Relaxed structures from a DFT study of these cases:
- Zn in place of one Al atom in the top plane of the Al/Co-terminated CoAl(110) surface
- Zn in place of one Al atom 2.1 Å below the Al/Co-terminated CoAl(110) surface
- Zn in place of one Al atom 4.1 Å below the Al/Co-terminated CoAl(110) surface

They can include metastable forms, forms that only their symmetry keeps from distorting, and reference structures, such as a clean host or a free molecule. Many lattices were held, and may come from another functional. Learned potentials proposed many of the starting structures, and made any amorphous part.

A slab (35 Al, 36 Co and 1 Zn atoms), relaxed in rev-vdW-DF2 with the first 24 atoms held:
72
Lattice="8.509 0 0 -2.8363 8.0223 0 0 0 23.5" pbc="T T F"
Al 0 0 5.5
Co 6.145 0.669 5.5
Al 3.782 1.337 5.5
Co 1.418 2.006 5.5
Al -0.945 2.674 5.5
Co 5.2 3.343 5.5
Al 2.836 4.011 5.5
Co 0.473 4.68 5.5
Al -1.891 5.348 5.5
Co 4.255 6.017 5.5
Al 1.891 6.685 5.5
Co -0.473 7.354 5.5
Co 4.255 0 7.506
Al 1.891 0.669 7.506
Co -0.473 1.337 7.506
Al 5.673 2.006 7.506
Co 3.309 2.674 7.506
Al 0.945 3.343 7.506
Co -1.418 4.011 7.506
Al 4.727 4.68 7.506
Co 2.364 5.348 7.506
Al 0 6.017 7.506
Co -2.364 6.685 7.506
Al 3.782 7.354 7.506
Al 0 0 9.506
Co 6.146 0.669 9.512
Al 3.782 1.337 9.506
Co 1.419 2.006 9.51
Al -0.945 2.674 9.506
Co 5.2 3.343 9.512
Al 2.837 4.011 9.506
Co 0.473 4.68 9.51
Al -1.891 5.348 9.506
Co 4.255 6.017 9.514
Al 1.892 6.686 9.506
Co -0.472 7.354 9.51
Co 4.254 0 11.505
Al 1.891 0.668 11.523
Co -0.47 1.339 11.506
Al 5.674 2.006 11.527
Co 3.308 2.673 11.506
Al 0.947 3.344 11.523
Co -1.416 4.012 11.505
Al 4.73 4.676 11.53
Co 2.366 5.349 11.507
Al 0.001 6.017 11.522
Co -2.364 6.685 11.507
Al 3.781 7.358 11.53
Co 6.146 0.671 13.511
Al 3.784 1.337 13.524
Co 1.42 2.006 13.503
Al -0.945 2.675 13.524
Co 5.202 3.341 13.511
Al 2.838 4.013 13.524
Co 0.475 4.683 13.504
Al -1.89 5.349 13.523
Co 4.256 6.017 13.511
Al 1.893 6.685 13.524
Co -0.472 7.352 13.504
Al -2.835 8.021 13.524
Co -0.454 1.34 15.434
Co 3.294 2.673 15.434
Co -1.4 4.022 15.434
Co 2.372 5.353 15.446
Co 6.141 6.682 15.445
Co 1.404 8.012 15.435
Al 1.884 0.664 15.637
Al 0.956 3.349 15.637
Al 4.734 4.668 15.639
Al 0.002 6.017 15.643
Al 3.78 7.368 15.639
Zn 5.674 2.006 15.72

A slab (35 Al, 36 Co and 1 Zn atoms), relaxed in rev-vdW-DF2 with the first 24 atoms held:
72
Lattice="8.509 0 0 -2.8363 8.0223 0 0 0 23.5" pbc="T T F"
Al 0 0 5.5
Co 6.145 0.669 5.5
Al 3.782 1.337 5.5
Co 1.418 2.006 5.5
Al -0.945 2.674 5.5
Co 5.2 3.343 5.5
Al 2.836 4.011 5.5
Co 0.473 4.68 5.5
Al -1.891 5.348 5.5
Co 4.255 6.017 5.5
Al 1.891 6.685 5.5
Co -0.473 7.354 5.5
Co 4.255 0 7.506
Al 1.891 0.669 7.506
Co -0.473 1.337 7.506
Al 5.673 2.006 7.506
Co 3.309 2.674 7.506
Al 0.945 3.343 7.506
Co -1.418 4.011 7.506
Al 4.727 4.68 7.506
Co 2.364 5.348 7.506
Al 0 6.017 7.506
Co -2.364 6.685 7.506
Al 3.782 7.354 7.506
Al 0 0 9.507
Co 6.147 0.669 9.51
Al 3.782 1.337 9.506
Co 1.417 2.006 9.51
Al -0.944 2.675 9.508
Co 5.202 3.344 9.51
Al 2.837 4.011 9.507
Co 0.471 4.679 9.51
Al -1.891 5.348 9.508
Co 4.257 6.017 9.51
Al 1.891 6.685 9.506
Co -0.473 7.353 9.51
Co 4.255 0 11.505
Al 1.891 0.667 11.525
Co -0.472 1.339 11.508
Al 5.675 2.006 11.526
Co 3.314 2.663 11.493
Al 0.953 3.346 11.533
Co -1.417 4.011 11.507
Al 4.721 4.677 11.533
Co 2.36 5.361 11.493
Al -0.001 6.017 11.525
Co -2.363 6.685 11.508
Al 3.784 7.356 11.526
Al 0.001 0.001 13.53
Co 6.146 0.669 13.511
Al 3.781 1.338 13.522
Co 1.415 1.993 13.512
Al -0.946 2.676 13.53
Co 5.211 3.335 13.513
Zn 2.837 4.012 13.507
Co 0.463 4.688 13.513
Al -1.889 5.347 13.53
Co 4.259 6.03 13.512
Al 1.892 6.684 13.522
Co -0.472 7.354 13.511
Co 4.255 0 15.446
Co 3.316 2.658 15.446
Co 2.359 5.366 15.446
Co 8.035 1.337 15.452
Co -1.417 4.011 15.454
Co -2.361 6.686 15.452
Al 0.951 3.345 15.635
Al 4.724 4.679 15.635
Al 1.89 0.668 15.651
Al 5.675 2.005 15.652
Al -0.001 6.018 15.652
Al 3.783 7.356 15.651

A slab (35 Al, 36 Co and 1 Zn atoms), relaxed in rev-vdW-DF2 with the first 24 atoms held:
72
Lattice="8.509 0 0 -2.8363 8.0223 0 0 0 23.5" pbc="T T F"
Al 0 0 5.5
Co 6.145 0.669 5.5
Al 3.782 1.337 5.5
Co 1.418 2.006 5.5
Al -0.945 2.674 5.5
Co 5.2 3.343 5.5
Al 2.836 4.011 5.5
Co 0.473 4.68 5.5
Al -1.891 5.348 5.5
Co 4.255 6.017 5.5
Al 1.891 6.685 5.5
Co -0.473 7.354 5.5
Co 4.255 0 7.506
Al 1.891 0.669 7.506
Co -0.473 1.337 7.506
Al 5.673 2.006 7.506
Co 3.309 2.674 7.506
Al 0.945 3.343 7.506
Co -1.418 4.011 7.506
Al 4.727 4.68 7.506
Co 2.364 5.348 7.506
Al 0 6.017 7.506
Co -2.364 6.685 7.506
Al 3.782 7.354 7.506
Al 0 0 9.508
Co 6.146 0.668 9.508
Al 3.782 1.338 9.508
Co 1.418 2.006 9.513
Al -0.945 2.674 9.508
Co 5.199 3.343 9.509
Al 2.836 4.011 9.508
Co 0.476 4.67 9.496
Al -1.885 5.351 9.514
Co 4.255 6.017 9.507
Al 1.885 6.683 9.514
Co -0.476 7.364 9.496
Co 4.267 0.015 11.509
Al 1.896 0.659 11.525
Co -0.47 1.338 11.51
Al 5.673 2.006 11.526
Co 3.308 2.674 11.51
Al 0.942 3.353 11.525
Co 7.08 3.997 11.509
Al 4.726 4.68 11.526
Co 2.381 5.344 11.509
Zn 0.001 6.017 11.523
Co 6.129 6.69 11.51
Al 3.784 7.354 11.526
Al 0 0.001 13.529
Co 6.147 0.668 13.512
Al 3.784 1.338 13.528
Co 1.419 2.006 13.507
Al -0.946 2.674 13.528
Co 5.2 3.344 13.512
Al 2.838 4.012 13.529
Co 0.477 4.668 13.525
Al -1.884 5.352 13.522
Co 4.255 6.017 13.514
Al 1.885 6.683 13.522
Co -0.476 7.366 13.525
Co 4.26 0.001 15.448
Co -0.472 1.338 15.448
Co 3.31 2.675 15.448
Co 7.088 4.012 15.449
Co 2.366 5.352 15.449
Co 6.145 6.684 15.449
Al 1.893 0.668 15.641
Al 5.674 2.007 15.647
Al 0.946 3.345 15.641
Al 4.728 4.681 15.647
Al 0.001 6.018 15.644
Al 3.783 7.355 15.646
